Relaxed structures: Pm-3m KMgH3(110) on P63/mmc MoSe2(0001)

4 cells of KMgH3(110) on 10 of MoSe2(0001), with [1-10] along [1-100]; the film is strained by +4.1% and +2.0% in the plane and −0.7% along its normal. The learned potential PET-MAD placed the film on the substrate, for up to three pairs of terminations. DFT then relaxed up to 6 Å on each side of the interface, with the rest of the substrate held and the rest of the film rigid, and the same atoms of each slab alone.

The interface (84 H, 28 K, 28 Mg, 40 Mo and 80 Se atoms), relaxed in r2SCAN+rVV10:
260
Lattice="0 5.733 0 -16.5498 0 0 0 0 57.6" pbc="T T F"
Se -14.89 0.955 6.599
Se -11.58 0.955 6.599
Se -8.27 0.955 6.599
Se -4.96 0.955 6.599
Se -1.65 0.955 6.599
Se -16.545 3.822 6.599
Se -13.235 3.822 6.599
Se -9.925 3.822 6.599
Se -6.615 3.822 6.599
Se -3.305 3.822 6.599
Mo -16.547 1.91 8.253
Mo -13.237 1.91 8.253
Mo -9.927 1.91 8.253
Mo -6.617 1.91 8.253
Mo -3.307 1.91 8.253
Mo -14.892 4.777 8.253
Mo -11.582 4.777 8.253
Mo -8.272 4.777 8.253
Mo -4.962 4.777 8.253
Mo -1.652 4.777 8.253
Se -14.892 0.954 9.902
Se -11.582 0.954 9.902
Se -8.273 0.954 9.902
Se -4.963 0.954 9.902
Se -1.653 0.954 9.902
Se -16.547 3.821 9.902
Se -13.237 3.821 9.902
Se -9.928 3.821 9.902
Se -6.617 3.821 9.902
Se -3.308 3.821 9.902
Se -13.24 1.911 13.187
Se -9.93 1.911 13.187
Se -6.62 1.911 13.187
Se -3.31 1.911 13.187
Se 0 1.911 13.187
Se -14.895 4.777 13.187
Se -11.585 4.777 13.187
Se -8.275 4.777 13.187
Se -4.965 4.777 13.187
Se -1.655 4.777 13.187
Mo -14.895 0.956 14.847
Mo -11.585 0.956 14.847
Mo -8.275 0.956 14.847
Mo -4.965 0.956 14.847
Mo -1.655 0.956 14.847
Mo -13.24 3.822 14.847
Mo -9.93 3.822 14.847
Mo -6.62 3.822 14.847
Mo -3.31 3.822 14.847
Mo 0 3.822 14.847
Se -13.24 1.911 16.506
Se -9.93 1.911 16.506
Se -6.62 1.911 16.506
Se -3.31 1.911 16.506
Se 0 1.911 16.506
Se -14.895 4.777 16.506
Se -11.585 4.777 16.506
Se -8.275 4.777 16.506
Se -4.965 4.777 16.506
Se -1.655 4.777 16.506
Se -14.895 0.956 19.75
Se -11.585 0.956 19.75
Se -8.275 0.956 19.75
Se -4.965 0.956 19.75
Se -1.655 0.956 19.75
Se -13.24 3.822 19.75
Se -9.93 3.822 19.75
Se -6.62 3.822 19.75
Se -3.31 3.822 19.75
Se 0 3.822 19.75
Mo -13.24 1.911 21.41
Mo -9.93 1.911 21.41
Mo -6.62 1.911 21.41
Mo -3.31 1.911 21.41
Mo 0 1.911 21.41
Mo -14.895 4.777 21.41
Mo -11.585 4.777 21.41
Mo -8.275 4.777 21.41
Mo -4.965 4.777 21.41
Mo -1.655 4.777 21.41
Se -14.895 0.956 23.069
Se -11.585 0.956 23.069
Se -8.275 0.956 23.069
Se -4.965 0.956 23.069
Se -1.655 0.956 23.069
Se -13.24 3.822 23.069
Se -9.93 3.822 23.069
Se -6.62 3.822 23.069
Se -3.31 3.822 23.069
Se 0 3.822 23.069
Se -9.944 1.893 26.234
Se -13.268 1.906 26.262
Se -6.619 1.904 26.26
Se -3.313 1.927 26.309
Se -0.024 1.928 26.311
Se -11.608 4.743 26.259
Se -8.279 4.742 26.258
Se -14.926 4.769 26.304
Se -4.96 4.767 26.301
Se -1.668 4.784 26.333
Mo -11.595 0.934 27.886
Mo -8.291 0.933 27.885
Mo -14.904 0.959 27.938
Mo -4.983 0.957 27.935
Mo -13.254 3.803 27.94
Mo -9.944 3.788 27.914
Mo -6.633 3.801 27.938
Mo -1.669 0.972 27.972
Mo -3.324 3.824 27.988
Mo -0.014 3.825 27.99
Se -9.943 1.866 29.548
Se -16.542 1.901 29.628
Se -13.219 1.88 29.576
Se -6.668 1.879 29.573
Se -3.348 1.9 29.626
Se -14.881 4.793 29.609
Se -11.583 4.767 29.564
Se -8.303 4.766 29.563
Se -5.007 4.791 29.606
Se -1.67 4.805 29.643
H -1.69 2.923 31.911
H -14.171 3.065 31.989
H -5.771 3.081 31.998
H -9.972 3.223 32.069
K -16.221 4.375 32.821
K -3.713 4.377 32.822
K -12.081 4.424 32.925
K -7.864 4.427 32.933
H -12.037 1.524 33.116
H -7.903 1.526 33.114
H -16.178 1.47 33.183
H -3.762 1.474 33.178
Mg -14.128 1.745 33.233
Mg -1.694 1.698 33.241
Mg -9.97 1.799 33.214
Mg -5.813 1.751 33.232
H -1.696 0.048 34.298
H -14.102 0.083 34.31
H -9.971 0.12 34.324
H -5.837 0.087 34.311
H -14.101 2.961 34.682
H -9.97 2.962 34.709
H -5.84 2.96 34.686
H -1.695 2.961 34.651
K -16.172 1.601 35.917
K -12.033 1.606 35.907
K -7.907 1.606 35.907
K -3.768 1.6 35.916
H -16.181 4.493 35.854
Mg -14.114 4.48 35.858
H -12.045 4.505 35.862
Mg -9.971 4.49 35.861
H -7.897 4.506 35.862
Mg -5.826 4.481 35.859
H -3.759 4.493 35.854
Mg -1.695 4.471 35.854
H -14.115 0.218 37.225
H -9.971 0.22 37.23
H -5.825 0.218 37.225
H -1.695 0.215 37.22
H -14.114 3.086 37.317
H -9.971 3.094 37.326
H -5.827 3.087 37.318
H -1.695 3.079 37.307
H -16.177 1.633 38.666
Mg -14.108 1.633 38.666
H -12.039 1.633 38.666
Mg -9.97 1.633 38.666
H -7.902 1.633 38.666
Mg -5.833 1.633 38.666
H -3.764 1.633 38.666
Mg -1.695 1.633 38.666
K -16.177 4.499 38.666
K -12.039 4.499 38.666
K -7.902 4.499 38.666
K -3.764 4.499 38.666
H -14.108 0.199 40.06
H -9.97 0.199 40.06
H -5.833 0.199 40.06
H -1.695 0.199 40.06
H -14.108 3.066 40.06
H -9.97 3.066 40.06
H -5.833 3.066 40.06
H -1.695 3.066 40.06
K -16.177 1.633 41.455
K -12.039 1.633 41.455
K -7.902 1.633 41.455
K -3.764 1.633 41.455
H -16.177 4.499 41.455
Mg -14.108 4.499 41.455
H -12.039 4.499 41.455
Mg -9.97 4.499 41.455
H -7.902 4.499 41.455
Mg -5.833 4.499 41.455
H -3.764 4.499 41.455
Mg -1.695 4.499 41.455
H -14.108 0.199 42.85
H -9.97 0.199 42.85
H -5.833 0.199 42.85
H -1.695 0.199 42.85
H -14.108 3.066 42.85
H -9.97 3.066 42.85
H -5.833 3.066 42.85
H -1.695 3.066 42.85
H -16.177 1.633 44.245
Mg -14.108 1.633 44.245
H -12.039 1.633 44.245
Mg -9.97 1.633 44.245
H -7.902 1.633 44.245
Mg -5.833 1.633 44.245
H -3.764 1.633 44.245
Mg -1.695 1.633 44.245
K -16.177 4.499 44.245
K -12.039 4.499 44.245
K -7.902 4.499 44.245
K -3.764 4.499 44.245
H -14.108 0.199 45.639
H -9.97 0.199 45.639
H -5.833 0.199 45.639
H -1.695 0.199 45.639
H -14.108 3.066 45.639
H -9.97 3.066 45.639
H -5.833 3.066 45.639
H -1.695 3.066 45.639
K -16.178 1.601 46.999
K -12.041 1.601 46.999
K -7.903 1.601 46.999
K -3.766 1.601 46.999
H -16.179 4.503 47.039
H -12.042 4.503 47.039
H -7.904 4.503 47.039
H -3.767 4.503 47.039
Mg -14.108 4.48 47.052
Mg -9.971 4.48 47.052
Mg -5.833 4.48 47.052
Mg -1.696 4.48 47.052
H -14.11 2.992 48.279
H -9.972 2.992 48.279
H -5.835 2.992 48.279
H -1.698 2.992 48.279
H -14.111 0.087 48.563
H -9.974 0.087 48.563
H -5.836 0.087 48.563
H -1.699 0.087 48.563
H -16.182 1.471 49.686
H -12.044 1.471 49.686
H -7.907 1.471 49.686
H -3.77 1.471 49.686
Mg -14.106 1.727 49.682
Mg -9.969 1.727 49.682
Mg -5.831 1.727 49.682
Mg -1.694 1.727 49.682
K -16.178 4.36 50.054
K -12.041 4.36 50.054
K -7.903 4.36 50.054
K -3.766 4.36 50.054
H -14.108 2.919 51.051
H -9.971 2.919 51.051
H -5.833 2.919 51.051
H -1.696 2.919 51.051

The strained slab of Pm-3m KMgH3(110) alone (84 H, 28 K and 28 Mg atoms), relaxed in r2SCAN+rVV10:
140
Lattice="0 5.733 0 -16.5498 0 0 0 0 33.6" pbc="T T F"
H -14.112 2.9 7.213
H -9.975 2.9 7.213
H -5.837 2.9 7.213
H -1.7 2.9 7.213
K -16.181 4.338 8.2
K -12.043 4.338 8.2
K -7.906 4.338 8.2
K -3.769 4.338 8.2
H -16.185 1.451 8.578
H -12.047 1.451 8.578
H -7.91 1.451 8.578
H -3.772 1.451 8.578
Mg -14.108 1.702 8.578
Mg -9.97 1.702 8.578
Mg -5.833 1.702 8.578
Mg -1.695 1.702 8.578
H -14.114 0.055 9.681
H -9.977 0.055 9.681
H -5.839 0.055 9.681
H -1.702 0.055 9.681
H -14.113 2.96 9.99
H -9.975 2.96 9.99
H -5.838 2.96 9.99
H -1.7 2.96 9.99
H -16.182 4.481 11.215
Mg -14.111 4.459 11.204
H -12.044 4.481 11.215
Mg -9.973 4.459 11.204
H -7.907 4.481 11.215
Mg -5.836 4.459 11.204
H -3.77 4.481 11.215
Mg -1.698 4.459 11.204
K -16.181 1.582 11.257
K -12.043 1.582 11.257
K -7.906 1.582 11.257
K -3.768 1.582 11.257
H -14.111 0.198 12.584
H -9.973 0.198 12.584
H -5.836 0.198 12.584
H -1.698 0.198 12.584
H -14.111 3.072 12.66
H -9.974 3.072 12.66
H -5.836 3.072 12.66
H -1.699 3.072 12.66
H -16.179 1.62 14.002
Mg -14.11 1.62 14.002
H -12.042 1.62 14.002
Mg -9.973 1.62 14.002
H -7.904 1.62 14.002
Mg -5.835 1.62 14.002
H -3.767 1.62 14.002
Mg -1.698 1.62 14.002
K -16.179 4.487 14.002
K -12.042 4.487 14.002
K -7.904 4.487 14.002
K -3.767 4.487 14.002
H -14.11 0.187 15.397
H -9.973 0.187 15.397
H -5.835 0.187 15.397
H -1.698 0.187 15.397
H -14.11 3.053 15.397
H -9.973 3.053 15.397
H -5.835 3.053 15.397
H -1.698 3.053 15.397
K -16.179 1.62 16.791
K -12.042 1.62 16.791
K -7.904 1.62 16.791
K -3.767 1.62 16.791
H -16.179 4.487 16.791
Mg -14.11 4.487 16.791
H -12.042 4.487 16.791
Mg -9.973 4.487 16.791
H -7.904 4.487 16.791
Mg -5.835 4.487 16.791
H -3.767 4.487 16.791
Mg -1.698 4.487 16.791
H -14.11 0.187 18.186
H -9.973 0.187 18.186
H -5.835 0.187 18.186
H -1.698 0.187 18.186
H -14.11 3.053 18.186
H -9.973 3.053 18.186
H -5.835 3.053 18.186
H -1.698 3.053 18.186
H -16.179 1.62 19.581
Mg -14.11 1.62 19.581
H -12.042 1.62 19.581
Mg -9.973 1.62 19.581
H -7.904 1.62 19.581
Mg -5.835 1.62 19.581
H -3.767 1.62 19.581
Mg -1.698 1.62 19.581
K -16.179 4.487 19.581
K -12.042 4.487 19.581
K -7.904 4.487 19.581
K -3.767 4.487 19.581
H -14.11 0.187 20.976
H -9.973 0.187 20.976
H -5.835 0.187 20.976
H -1.698 0.187 20.976
H -14.11 3.053 20.976
H -9.973 3.053 20.976
H -5.835 3.053 20.976
H -1.698 3.053 20.976
K -16.181 1.589 22.335
K -12.043 1.589 22.335
K -7.906 1.589 22.335
K -3.768 1.589 22.335
H -16.182 4.49 22.375
Mg -14.111 4.468 22.388
H -12.044 4.49 22.375
Mg -9.973 4.468 22.388
H -7.907 4.49 22.375
Mg -5.836 4.468 22.388
H -3.769 4.49 22.375
Mg -1.698 4.468 22.388
H -14.112 2.979 23.615
H -9.975 2.979 23.615
H -5.838 2.979 23.615
H -1.7 2.979 23.615
H -14.114 0.074 23.9
H -9.976 0.074 23.9
H -5.839 0.074 23.9
H -1.701 0.074 23.9
H -16.184 1.459 25.022
H -12.047 1.459 25.022
H -7.91 1.459 25.022
H -3.772 1.459 25.022
Mg -14.109 1.714 25.019
Mg -9.971 1.714 25.019
Mg -5.834 1.714 25.019
Mg -1.696 1.714 25.019
K -16.181 4.347 25.391
K -12.043 4.347 25.391
K -7.906 4.347 25.391
K -3.768 4.347 25.391
H -14.111 2.907 26.387
H -9.973 2.907 26.387
H -5.836 2.907 26.387
H -1.699 2.907 26.387
